Relaxed point defects in BaCu2Se2 (I4/mmm)

Each is one defect in a periodic cell, named by the atoms that it adds and removes. Nearby atoms may have rearranged, and its site needn't be the most stable one. Unless it was free, the lattice is the bulk crystal's, which may come from another functional.

Cu in place of one Se atom (Ba12Cu25Se23, charge +1), relaxed in r2SCAN:
60
Lattice="8.077 -8.077 0 10.0963 2.0193 -6.5933 10.0963 2.0193 6.5933" pbc="T T T"
Ba 10.104 2.012 -6.592
Se 16.155 -4.041 -4.743
Se 12.097 0.016 -4.714
Cu 12.217 -6.038 -3.288
Cu 16.199 -6.045 -3.282
Cu 14.105 -4.056 -3.278
Cu 18.154 -4.078 -3.279
Cu 10.07 -3.98 -3.284
Cu 22.191 -4.042 -3.281
Cu 8.116 -2.02 -3.286
Cu 12.173 -2.044 -3.273
Cu 16.183 -1.988 -3.282
Cu 18.147 -0.092 -3.294
Cu 14.15 -0.04 -3.279
Cu 10.089 0.103 -3.258
Cu 12.025 2.014 -3.257
Cu 16.113 2.027 -3.274
Se 10.142 -6.047 -1.864
Cu 18.144 -6.019 -1.885
Se 18.165 1.973 -1.854
Se 14.218 -6.073 -1.798
Se 18.196 -2.098 -1.801
Se 6.075 -2.037 -1.811
Se 14.164 -2.037 -1.793
Se 22.246 -2.026 -1.802
Se 10.125 -1.941 -1.819
Se 14.061 2.001 -1.821
Ba 4.049 -4.045 -0.001
Ba 8.092 -4.039 -0.015
Ba 12.107 -4.032 0.005
Ba 20.239 -4.019 0.039
Ba 24.227 -4.042 -0.013
Ba 4.035 -0.023 -0.013
Ba 8.051 -0.032 0.037
Ba 12.146 -0.032 0.03
Ba 16.159 0.003 0.005
Ba 20.211 0.013 -0.014
Ba 16.114 -3.999 0.066
Se 18.152 -6.038 1.692
Se 14.102 -6.058 1.832
Se 6.04 -2.02 1.821
Se 10.082 -2.023 1.829
Se 14.118 -2.002 1.835
Se 18.169 -1.99 1.821
Se 22.212 -2.002 1.826
Se 14.134 2.034 1.825
Se 10.065 -6.074 1.867
Se 18.186 2.045 1.867
Cu 16.133 -6.106 3.282
Cu 10.143 -4.007 3.321
Cu 14.175 -4.023 3.299
Cu 18.208 -4.014 3.278
Cu 12.089 -2.056 3.304
Cu 16.132 -2.03 3.3
Cu 14.165 0.026 3.312
Cu 10.102 0.054 3.254
Cu 12.049 2.016 3.25
Cu 16.102 1.999 3.307
Se 12.106 0.008 4.748
Se 16.197 -4.076 4.751

Cu in place of one Ba atom (Ba11Cu25Se24, charge -1), loosely relaxed in r2SCAN:
60
Lattice="8.077 -8.077 0 10.0963 2.0193 -6.5933 10.0963 2.0193 6.5933" pbc="T T T"
Se 16.075 -3.971 -4.774
Se 12.08 0.037 -4.745
Cu 10.44 1.933 -4.182
Cu 12.758 2.051 -3.473
Cu 12.158 -5.961 -3.363
Cu 16.137 -5.992 -3.337
Cu 14.051 -4.051 -3.327
Cu 18.05 -3.88 -3.301
Cu 12.111 -2.029 -3.312
Cu 16.157 -1.936 -3.334
Cu 10.019 -0.337 -3.34
Cu 14.207 -0.052 -3.309
Cu 18.04 -0.02 -3.349
Se 10.107 -6.053 -1.937
Se 18.174 2.004 -1.931
Se 14.124 -6.067 -1.847
Se 18.125 -6.049 -1.773
Se 10.088 -2.111 -1.767
Se 6.05 -2.04 -1.83
Se 14.122 -2.022 -1.821
Se 18.165 -1.969 -1.806
Se 22.213 -2.021 -1.821
Se 14.265 2.03 -1.706
Ba 3.817 -0.007 -0.187
Ba 8.062 -4.317 -0.11
Ba 24.497 -4.019 -0.078
Ba 20.187 0.261 -0.098
Ba 12.104 -4.051 -0.045
Ba 16.144 -4.039 -0.023
Ba 20.237 -3.995 -0.013
Ba 8.012 -0.035 -0.036
Ba 12.09 0.024 -0.007
Ba 16.156 -0.03 0.009
Se 14.085 -6.065 1.731
Se 18.149 -6.058 1.74
Se 5.992 -2.014 1.702
Se 14.102 -2.013 1.741
Se 22.197 -1.944 1.724
Se 10.038 -6.084 1.841
Se 10.025 -2.065 1.769
Se 18.154 -1.985 1.755
Se 18.144 2.029 1.839
Se 14.131 2.064 1.779
Cu 16.13 -6.094 3.203
Cu 14.119 -4.028 3.239
Cu 18.196 -4.026 3.212
Cu 12.066 -2.104 3.214
Cu 16.094 -2.01 3.244
Cu 20.186 -2.023 3.229
Cu 6.062 -0.011 3.229
Cu 10.12 0.01 3.206
Cu 14.183 0.017 3.235
Cu 12.054 1.999 3.216
Cu 12.177 -5.967 3.26
Cu 10.108 -4.03 3.265
Cu 18.138 -0.046 3.274
Cu 16.102 1.985 3.264
Se 16.143 -4.045 4.643
Se 12.139 -0.048 4.641
Ba 14.102 -2.029 6.476
